Relaxed structures: R-3 MgPSe3(0001) on P63/mmc LiO(0001)

1 cell of MgPSe3(0001) on 4 of LiO(0001), with [2-1-10] along [11-20]; the film is strained by −3.0% and −3.0% in the plane and +2.1% along its normal. The learned potential PET-MAD placed the film on the substrate, for up to three pairs of terminations. DFT then relaxed up to 6 Å on each side of the interface, with the rest of the substrate held and the rest of the film rigid, and the same atoms of each slab alone.

The interface (40 Li, 6 Mg, 40 O, 6 P and 18 Se atoms), relaxed in r2SCAN+rVV10:
110
Lattice="-6.2009 0 0 3.1004 -5.3701 0 0 0 51.2" pbc="T T F"
Li 1.52 -2.706 6.81
Li -0.031 -0.021 6.81
O -3.142 -3.608 7.385
O -4.692 -0.923 7.385
O 0.068 -3.545 7.541
O -1.482 -0.86 7.541
Li -1.456 -4.419 8.071
Li -3.006 -1.733 8.071
Li 1.468 -4.525 8.292
Li -0.083 -1.84 8.292
O -3.126 -3.594 8.912
O -4.676 -0.909 8.912
O 0.017 -3.571 9.066
O -1.533 -0.886 9.066
Li -3.091 -5.366 10.085
Li -4.641 -2.681 10.085
Li -1.563 -2.692 10.1
Li -3.114 -0.007 10.1
O -1.55 -4.475 11.205
O 1.55 -4.475 11.205
O -3.101 -1.79 11.205
O 0 -1.79 11.205
Li -3.101 -3.58 11.975
Li 0 -3.58 11.975
Li -4.651 -0.895 11.975
Li -1.55 -0.895 11.975
O -1.55 -4.475 12.744
O 1.55 -4.475 12.744
O -3.101 -1.79 12.744
O 0 -1.79 12.744
Li -1.55 -2.685 13.865
Li 1.55 -2.685 13.865
Li -3.1 0 13.865
Li 0 0 13.865
O -3.101 -3.58 14.986
O 0 -3.58 14.986
O -4.651 -0.895 14.986
O -1.55 -0.895 14.986
Li -1.55 -4.475 15.756
Li 1.55 -4.475 15.756
Li -3.101 -1.79 15.756
Li 0 -1.79 15.756
O -3.101 -3.58 16.526
O 0 -3.58 16.526
O -4.651 -0.895 16.526
O -1.55 -0.895 16.526
Li -1.55 -2.685 17.646
Li 1.55 -2.685 17.646
Li -3.1 0 17.646
Li 0 0 17.646
O -1.55 -4.475 18.767
O 1.55 -4.475 18.767
O -3.101 -1.79 18.767
O 0 -1.79 18.767
Li -3.101 -3.58 19.537
Li 0 -3.58 19.537
Li -4.651 -0.895 19.537
Li -1.55 -0.895 19.537
O -1.55 -4.475 20.293
O 1.547 -4.477 20.297
O -3.1 -1.79 20.292
O -0.003 -1.792 20.297
Li 0.008 -5.365 21.442
Li -1.538 -2.679 21.443
Li 1.53 -2.696 21.422
Li -0.021 -0.014 21.424
O -3.087 -3.575 22.476
O -4.646 -0.893 22.467
O -0.02 -3.597 22.633
O -1.575 -0.906 22.618
Li -1.633 -4.521 23.246
Li -3.181 -1.837 23.237
Li 1.644 -4.419 23.468
Li 0.09 -1.739 23.471
O -3.039 -3.539 23.999
O -4.588 -0.858 23.988
O -1.59 -0.918 24.141
O -0.045 -3.603 24.158
Li -3.133 -0.025 24.745
Li -1.584 -2.698 24.779
Se -3.734 -3.778 27.212
Se -0.656 -1.939 27.246
Se -3.785 -0.202 27.276
P 0.394 -3.756 27.869
Mg -2.722 -1.994 28.984
Mg -5.849 -0.16 29.001
P 0.38 -3.757 30.102
Se -1.711 -3.762 30.733
Se -4.781 -1.942 30.718
Se -1.684 -0.202 30.732
Se -3.748 -3.778 34.083
Se -0.636 -1.946 34.082
Se -3.779 -0.168 34.082
P -2.72 -1.964 34.717
Mg 0.379 -3.753 35.809
Mg -5.822 -0.175 35.851
P -2.722 -1.962 36.944
Se -1.663 -3.759 37.575
Se -4.807 -1.983 37.578
Se -1.695 -0.148 37.577
Se -3.77 -3.737 40.906
Se -0.664 -1.978 40.908
Se -3.74 -0.168 40.908
P -5.825 -0.171 41.544
Mg -2.725 -1.963 42.648
Mg 0.375 -3.752 42.651
P -5.825 -0.173 43.768
Se -1.682 -3.737 44.401
Se -4.779 -1.978 44.399
Se -1.709 -0.174 44.401

The strained slab of R-3 MgPSe3(0001) alone (6 Mg, 6 P and 18 Se atoms), relaxed in r2SCAN+rVV10:
30
Lattice="-6.2009 0 0 3.1004 -5.3701 0 0 0 30.24" pbc="T T F"
Se -3.734 -3.753 6.543
Se -0.664 -1.951 6.542
Se -3.759 -0.193 6.543
P 0.381 -3.756 7.173
Mg -2.719 -1.966 8.291
Mg -5.819 -0.176 8.281
P 0.382 -3.756 9.404
Se -1.705 -3.762 10.032
Se -4.781 -1.945 10.033
Se -1.67 -0.19 10.033
Se -3.745 -3.782 13.374
Se -0.633 -1.95 13.374
Se -3.776 -0.173 13.374
P -2.717 -1.969 14.009
Mg 0.383 -3.758 15.101
Mg -5.819 -0.179 15.142
P -2.719 -1.967 16.235
Se -1.66 -3.763 16.866
Se -4.803 -1.988 16.869
Se -1.692 -0.153 16.868
Se -3.767 -3.742 20.198
Se -0.661 -1.982 20.199
Se -3.737 -0.172 20.2
P -5.821 -0.175 20.836
Mg 0.378 -3.756 21.943
Mg -2.721 -1.967 21.939
P -5.822 -0.177 23.059
Se -1.679 -3.741 23.692
Se -4.776 -1.982 23.69
Se -1.706 -0.178 23.693
